Relaxed structures: Na2CdSTe

In Na2CdSTe, every Na atom was replaced by Li or Ag. Each began in the structure of Na2CdSTe, and the atoms and the lattice relaxed within its symmetry.

Na2CdSTe (P3m1), relaxed in PBEsol (VASP):
{"group": "P3m1", "cell": {"a": 4.566, "c": 7.149}, "sites": [["Cd", "1a", 0, 0, 0.7201], ["Na", "1b", "1/3", "2/3", 0.001], ["Na", "1c", "2/3", "1/3", 0.2723], ["S", "1a", 0, 0, 0.0744], ["Te", "1b", "1/3", "2/3", 0.5591]]}

Na2CdSTe (P3m1), relaxed in BEEF-vdW (VASP):
{"group": "P3m1", "cell": {"a": 4.647, "c": 7.307}, "sites": [["Cd", "1a", 0, 0, 0.7213], ["Na", "1b", "1/3", "2/3", 0.0015], ["Na", "1c", "2/3", "1/3", 0.2713], ["S", "1a", 0, 0, 0.0752], ["Te", "1b", "1/3", "2/3", 0.5576]]}

Na2CdSTe (P3m1), relaxed in B3PW91 (VASP):
{"group": "P3m1", "cell": {"a": 4.612, "c": 7.318}, "sites": [["Cd", "1a", 0, 0, 0.7209], ["Na", "1b", "1/3", "2/3", 0.0012], ["Na", "1c", "2/3", "1/3", 0.2708], ["S", "1a", 0, 0, 0.0699], ["Te", "1b", "1/3", "2/3", 0.5641]]}

Na2CdSTe (P3m1), relaxed in PBEsol+D3 (SIESTA):
{"group": "P3m1", "cell": {"a": 4.51, "c": 6.915}, "sites": [["Cd", "1a", 0, 0, 0.7179], ["Na", "1b", "1/3", "2/3", 0.0022], ["Na", "1c", "2/3", "1/3", 0.2747], ["S", "1a", 0, 0, 0.0818], ["Te", "1b", "1/3", "2/3", 0.5504]]}

Li2CdSTe (P3m1), relaxed in r2SCAN (VASP):
{"group": "P3m1", "cell": {"a": 4.306, "c": 7.003}, "sites": [["Cd", "1a", 0, 0, 0.7252], ["Li", "1b", "1/3", "2/3", 0.0165], ["Li", "1c", "2/3", "1/3", 0.2574], ["S", "1a", 0, 0, 0.0858], ["Te", "1b", "1/3", "2/3", 0.542]]}

Ag2CdSTe (P3m1), unstable to distortion according to a learned potential, relaxed in BEEF-vdW (VASP):
{"group": "P3m1", "cell": {"a": 4.487, "c": 7.476}, "sites": [["Ag", "1b", "1/3", "2/3", 0.0894], ["Ag", "1c", "2/3", "1/3", 0.2857], ["Cd", "1a", 0, 0, 0.7002], ["S", "1a", 0, 0, 0.0368], ["Te", "1b", "1/3", "2/3", 0.5148]]}

Ag2CdSTe (P3m1), unstable to distortion according to a learned potential, relaxed in r2SCAN (VASP):
{"group": "P3m1", "cell": {"a": 4.411, "c": 7.316}, "sites": [["Ag", "1b", "1/3", "2/3", 0.0938], ["Ag", "1c", "2/3", "1/3", 0.2798], ["Cd", "1a", 0, 0, 0.6989], ["S", "1a", 0, 0, 0.0387], ["Te", "1b", "1/3", "2/3", 0.5158]]}

Ag2CdSTe (P3m1), unstable to distortion according to a learned potential, relaxed in B3PW91 (VASP):
{"group": "P3m1", "cell": {"a": 4.429, "c": 7.34}, "sites": [["Ag", "1b", "1/3", "2/3", 0.09], ["Ag", "1c", "2/3", "1/3", 0.2856], ["Cd", "1a", 0, 0, 0.6986], ["S", "1a", 0, 0, 0.037], ["Te", "1b", "1/3", "2/3", 0.5158]]}

Ag2CdSTe (P3m1), held on the lattice of Na2CdSTe, relaxed in PBEsol (VASP):
{"group": "P3m1", "cell": {"a": 4.567, "c": 7.148}, "sites": [["Ag", "1b", "1/3", "2/3", 0.1107], ["Ag", "1c", "2/3", "1/3", 0.262], ["Cd", "1a", 0, 0, 0.6928], ["S", "1a", 0, 0, 0.0444], ["Te", "1b", "1/3", "2/3", 0.517]]}

Ag2CdSTe (P3m1), held on the lattice of Na2CdSTe, relaxed in r2SCAN (VASP):
{"group": "P3m1", "cell": {"a": 4.593, "c": 7.203}, "sites": [["Ag", "1b", "1/3", "2/3", 0.1064], ["Ag", "1c", "2/3", "1/3", 0.2591], ["Cd", "1a", 0, 0, 0.694], ["S", "1a", 0, 0, 0.0443], ["Te", "1b", "1/3", "2/3", 0.5231]]}
